Relaxed structures: Pm-3m CsBr(110) on Pm-3m BaSnO3(100)

2 cells of CsBr(110) on 3 of BaSnO3(100), with [001] along [010]; the film is strained by +2.4% and −3.5% in the plane and +0.4% along its normal. The learned potential PET-MAD placed the film on the substrate, for up to three pairs of terminations. DFT then relaxed up to 6 Å on each side of the interface, with the rest of the substrate held and the rest of the film rigid, and the same atoms of each slab alone.

The interface (15 Ba, 12 Br, 12 Cs, 45 O and 15 Sn atoms), relaxed in r2SCAN+rVV10:
99
Lattice="4.1233 0 0 0 12.3698 0 0 0 50.4" pbc="T T F"
O 2.059 2.06 6.928
O 2.059 6.183 6.928
O 2.059 10.307 6.928
Ba 0.001 -0.001 7.052
Ba 0.001 4.122 7.052
Ba 0.001 8.245 7.052
O 0 2.06 8.988
Sn 2.061 2.059 8.967
O 2.062 4.122 8.989
O 0 6.183 8.988
Sn 2.061 6.183 8.967
O 2.062 8.245 8.989
O 0 10.306 8.988
Sn 2.061 10.306 8.967
O 2.062 12.368 8.989
O 2.061 2.062 11.038
O 2.061 6.185 11.038
O 2.061 10.309 11.038
Ba 4.121 4.12 11.067
Ba 4.121 8.244 11.067
Ba 4.121 12.367 11.067
O 2.062 0 13.101
O 0 2.062 13.101
Sn 2.062 2.062 13.101
O 2.062 4.123 13.101
O 0 6.185 13.101
Sn 2.062 6.185 13.101
O 2.062 8.246 13.101
O 0 10.308 13.101
Sn 2.062 10.308 13.101
Ba 0 0 15.163
O 2.062 2.062 15.163
Ba 0 4.123 15.163
O 2.062 6.185 15.163
Ba 0 8.246 15.163
O 2.062 10.308 15.163
O 2.062 0 17.224
O 0 2.062 17.224
Sn 2.062 2.062 17.224
O 2.062 4.123 17.224
O 0 6.185 17.224
Sn 2.062 6.185 17.224
O 2.062 8.246 17.224
O 0 10.308 17.224
Sn 2.062 10.308 17.224
Ba 0 0 19.286
O 2.062 2.062 19.286
Ba 0 4.123 19.286
O 2.062 6.185 19.286
Ba 0 8.246 19.286
O 2.062 10.308 19.286
O 2.062 0.024 21.326
O 2.062 4.112 21.349
O 0 6.181 21.344
O 0 10.311 21.314
Sn 2.062 10.322 21.31
O 0 2.064 21.388
Sn 2.062 2.071 21.367
Sn 2.062 6.166 21.353
O 2.062 8.241 21.351
O 2.062 10.428 23.323
Ba 0 0.052 23.445
O 2.062 6.096 23.421
Ba 0 8.209 23.36
O 2.062 2.063 23.484
Ba 0 4.12 23.523
O 2.062 8.285 25.121
Sn 2.062 10.279 25.288
O 0 6.189 25.441
O 0 2.068 25.488
Sn 2.062 6.263 25.473
O 0 10.272 25.474
O 2.062 12.293 25.545
Sn 2.062 2.04 25.552
O 2.062 4.155 25.675
Cs 0 4.447 28.058
Br 2.062 7.327 28.148
Br 2.062 1.661 28.346
Cs 0 11.177 28.257
Cs 0 7.63 31.17
Br 2.062 10.808 31.205
Br 2.062 4.588 31.289
Cs 0 1.598 31.351
Br 2.062 1.521 34.274
Cs 0 4.614 34.274
Br 2.062 7.706 34.274
Cs 0 10.799 34.274
Cs 0 1.521 37.307
Br 2.062 4.614 37.307
Cs 0 7.706 37.307
Br 2.062 10.799 37.307
Br 2.059 1.522 40.366
Cs 0.006 4.62 40.351
Br 2.059 7.707 40.366
Cs 0.006 10.805 40.351
Cs 0.004 1.521 43.371
Br 2.061 4.61 43.389
Cs 0.004 7.706 43.371
Br 2.061 10.795 43.389

The strained slab of Pm-3m CsBr(110) alone (12 Br and 12 Cs atoms), relaxed in r2SCAN+rVV10:
24
Lattice="4.1233 0 0 0 12.3698 0 0 0 28.8" pbc="T T F"
Br 2.056 1.555 6.816
Cs 0.009 4.643 6.824
Br 2.049 7.737 6.795
Cs 0.008 10.836 6.827
Cs 0 1.555 9.845
Br 2.06 4.648 9.829
Cs 4.11 7.737 9.838
Br 2.066 10.826 9.833
Br 2.06 1.563 12.89
Cs 4.122 4.655 12.89
Br 2.06 7.748 12.89
Cs 4.122 10.84 12.89
Cs 4.122 1.563 15.923
Br 2.06 4.655 15.923
Cs 4.122 7.748 15.923
Br 2.06 10.84 15.923
Br 2.057 1.564 18.982
Cs 0.005 4.662 18.967
Br 2.057 7.749 18.982
Cs 0.005 10.846 18.967
Cs 0.002 1.563 21.987
Br 2.059 4.652 22.005
Cs 0.002 7.748 21.987
Br 2.059 10.837 22.005

The interface (15 Ba, 12 Br, 12 Cs, 45 O and 15 Sn atoms), relaxed in r2SCAN+rVV10:
99
Lattice="4.1233 0 0 0 12.3698 0 0 0 50.4" pbc="T T F"
O 4.122 2.059 6.838
O 2.064 4.122 6.838
O 4.122 6.182 6.838
O 2.064 8.245 6.838
O 4.122 10.306 6.838
O 2.064 12.368 6.838
Sn 2.06 2.06 6.856
Sn 2.06 6.184 6.856
Sn 2.06 10.307 6.856
Ba 4.122 4.12 8.829
Ba 4.122 8.243 8.829
Ba 4.122 12.366 8.829
O 2.062 2.061 8.883
O 2.062 6.184 8.883
O 2.062 10.307 8.883
O 0.001 2.061 10.939
Sn 2.062 2.06 10.944
O 2.064 4.122 10.939
O 0.001 6.185 10.939
Sn 2.062 6.183 10.944
O 2.064 8.245 10.939
O 0.001 10.308 10.939
Sn 2.062 10.306 10.944
O 2.064 12.368 10.939
Ba 0 0 12.999
O 2.062 2.062 12.999
Ba 0 4.123 12.999
O 2.062 6.185 12.999
Ba 0 8.246 12.999
O 2.062 10.308 12.999
O 2.062 0 15.061
O 0 2.062 15.061
Sn 2.062 2.062 15.061
O 2.062 4.123 15.061
O 0 6.185 15.061
Sn 2.062 6.185 15.061
O 2.062 8.246 15.061
O 0 10.308 15.061
Sn 2.062 10.308 15.061
Ba 0 0 17.122
O 2.062 2.062 17.122
Ba 0 4.123 17.122
O 2.062 6.185 17.122
Ba 0 8.246 17.122
O 2.062 10.308 17.122
O 2.062 0 19.184
O 0 2.062 19.184
Sn 2.062 2.062 19.184
O 2.062 4.123 19.184
O 0 6.185 19.184
Sn 2.062 6.185 19.184
O 2.062 8.246 19.184
O 0 10.308 19.184
Sn 2.062 10.308 19.184
Ba 0 0 21.245
Ba 0 4.097 21.209
O 2.062 6.184 21.213
Ba 0 8.272 21.208
O 2.062 2.031 21.262
O 2.062 10.34 21.261
O 2.062 4.122 23.247
O 0 6.185 23.225
Sn 2.062 6.185 23.245
O 2.062 8.248 23.243
O 0 2.061 23.327
O 0 10.308 23.326
O 2.062 0 23.396
Sn 2.062 2.071 23.362
Sn 2.062 10.298 23.36
Ba 0 4.243 25.19
Ba 0 8.128 25.187
O 2.062 6.187 25.257
Ba 0 12.368 25.276
O 2.061 2.165 25.42
O 2.062 10.201 25.418
Br 4.122 6.167 28.299
Cs 2.061 2.955 28.352
Cs 2.061 9.379 28.351
Br 4.122 12.351 28.579
Cs 2.06 6.164 31.322
Br 4.122 3.072 31.389
Br 4.122 9.257 31.386
Cs 2.06 12.35 31.492
Cs 2.06 3.071 34.424
Br 4.121 6.163 34.424
Cs 2.06 9.255 34.424
Br 4.121 12.348 34.424
Br 4.121 3.071 37.457
Cs 2.06 6.163 37.457
Br 4.121 9.255 37.457
Cs 2.06 12.348 37.457
Cs 2.066 3.077 40.501
Br 4.118 6.164 40.516
Cs 2.066 9.262 40.501
Br 4.118 12.349 40.516
Br 4.12 3.067 43.538
Cs 2.063 6.163 43.521
Br 4.12 9.252 43.538
Cs 2.063 12.348 43.521
